Relaxed structures: FrKCl2

One point defect at a time was put into FrKCl2: Cl vacancy; K interstitial; Li interstitial. The perfect cell has 28 atoms. Its lattice was held, and the atoms relaxed.

FrKCl2 (R-3m), relaxed in PBEsol:
{"group": "R-3m", "cell": {"a": 4.66, "c": 23.323}, "sites": [["Cl", "6c", 0, 0, 0.2394], ["Fr", "3a", 0, 0, 0], ["K", "3b", 0, 0, 0.5]]}

A neutral Cl vacancy in FrKCl2 (R-3m), 28-atom cell, spin-polarized, relaxed in r2SCAN:
{"group": "R3", "cell": {"a": 12.428, "c": 23.77}, "sites": [["Cl", "3a", 0, 0, 0.7615], ["Cl", "9b", 0.0458, 0.8092, 0.9048], ["Cl", "9b", 0.0499, 0.8113, 0.428], ["Cl", "9b", 0.1435, 0.4299, 0.2382], ["Cl", "9b", 0.1455, 0.4304, 0.763], ["Fr", "3a", 0, 0, 0.0002], ["Fr", "9b", 0.0477, 0.8096, 0.6667], ["Fr", "9b", 0.1415, 0.426, 0], ["K", "3a", 0, 0, 0.4995], ["K", "9b", 0.0495, 0.804, 0.1656], ["K", "9b", 0.1422, 0.4292, 0.5]]}

A neutral Cl vacancy in FrKCl2 (R-3m), 28-atom cell, spin-polarized, relaxed in PBEsol:
{"group": "R3", "cell": {"a": 12.329, "c": 23.323}, "sites": [["Cl", "3a", 0, 0, 0.2392], ["Cl", "9b", 0.0475, 0.2353, 0.904], ["Cl", "9b", 0.0477, 0.2379, 0.4276], ["Cl", "9b", 0.1422, 0.7134, 0.7609], ["Cl", "9b", 0.1453, 0.7167, 0.2398], ["Fr", "3a", 0, 0, 0.9999], ["Fr", "9b", 0.0487, 0.2405, 0.6664], ["Fr", "9b", 0.1433, 0.7146, 0.9999], ["K", "3a", 0, 0, 0.5002], ["K", "9b", 0.0466, 0.2375, 0.1666], ["K", "9b", 0.1356, 0.7163, 0.5016]]}

A neutral K interstitial in FrKCl2 (R-3m), 28-atom cell, relaxed in r2SCAN:
{"group": "R3", "cell": {"a": 12.428, "c": 23.77}, "sites": [["Cl", "3a", 0, 0, 0.1782], ["Cl", "3a", 0, 0, 0.6702], ["Cl", "9b", 0.0412, 0.8063, 0.8587], ["Cl", "9b", 0.0555, 0.8211, 0.3281], ["Cl", "9b", 0.1401, 0.4357, 0.1962], ["Cl", "9b", 0.1484, 0.4372, 0.6659], ["Fr", "3a", 0, 0, 0.4289], ["Fr", "9b", 0.0455, 0.6023, 0.7676], ["Fr", "9b", 0.1332, 0.4268, 0.4278], ["K", "3a", 0, 0, 0.053], ["K", "3a", 0, 0, 0.9148], ["K", "9b", 0.0443, 0.8097, 0.5993], ["K", "9b", 0.1467, 0.4275, 0.9253]]}

A neutral K interstitial in FrKCl2 (R-3m), 28-atom cell, relaxed in PBEsol:
{"group": "R3", "cell": {"a": 12.329, "c": 23.323}, "sites": [["Cl", "3a", 0, 0, 0.3284], ["Cl", "3a", 0, 0, 0.8216], ["Cl", "9b", 0.0374, 0.231, 0.4713], ["Cl", "9b", 0.0449, 0.2301, 0.9999], ["Cl", "9b", 0.1401, 0.7081, 0.8094], ["Cl", "9b", 0.1543, 0.7224, 0.3377], ["Fr", "3a", 0, 0, 0.5711], ["Fr", "9b", 0.0398, 0.2405, 0.2391], ["Fr", "9b", 0.11, 0.7319, 0.5656], ["K", "3a", 0, 0, 0.0858], ["K", "3a", 0, 0, 0.9468], ["K", "9b", 0.0528, 0.2395, 0.7413], ["K", "9b", 0.143, 0.7109, 0.0673]]}

A neutral Li interstitial in FrKCl2 (R-3m), 28-atom cell, spin-polarized, relaxed in r2SCAN:
{"group": "R3", "cell": {"a": 12.428, "c": 23.77}, "sites": [["Cl", "3a", 0, 0, 0.2034], ["Cl", "3a", 0, 0, 0.6707], ["Cl", "9b", 0.0443, 0.8035, 0.8519], ["Cl", "9b", 0.0492, 0.8115, 0.3366], ["Cl", "9b", 0.1344, 0.4317, 0.1984], ["Cl", "9b", 0.1742, 0.4622, 0.6613], ["Fr", "3a", 0, 0, 0.4344], ["Fr", "9b", 0.0634, 0.8137, 0.1041], ["Fr", "9b", 0.1278, 0.4227, 0.4252], ["K", "3a", 0, 0, 0.9011], ["K", "9b", 0.0428, 0.8026, 0.5981], ["K", "9b", 0.1464, 0.4249, 0.9316], ["Li", "3a", 0, 0, 0.021]]}

A neutral Li interstitial in FrKCl2 (R-3m), 28-atom cell, spin-polarized, relaxed in PBEsol:
{"group": "R3", "cell": {"a": 12.329, "c": 23.323}, "sites": [["Cl", "3a", 0, 0, 0.3282], ["Cl", "3a", 0, 0, 0.8006], ["Cl", "9b", 0.0363, 0.235, 0.469], ["Cl", "9b", 0.0452, 0.2034, 0.003], ["Cl", "9b", 0.1373, 0.7108, 0.8153], ["Cl", "9b", 0.1463, 0.717, 0.3301], ["Fr", "3a", 0, 0, 0.5659], ["Fr", "9b", 0.0388, 0.244, 0.2412], ["Fr", "9b", 0.144, 0.7306, 0.563], ["K", "3a", 0, 0, 0.0984], ["K", "9b", 0.0549, 0.2407, 0.736], ["K", "9b", 0.1364, 0.7095, 0.0684], ["Li", "3a", 0, 0, 0.9769]]}
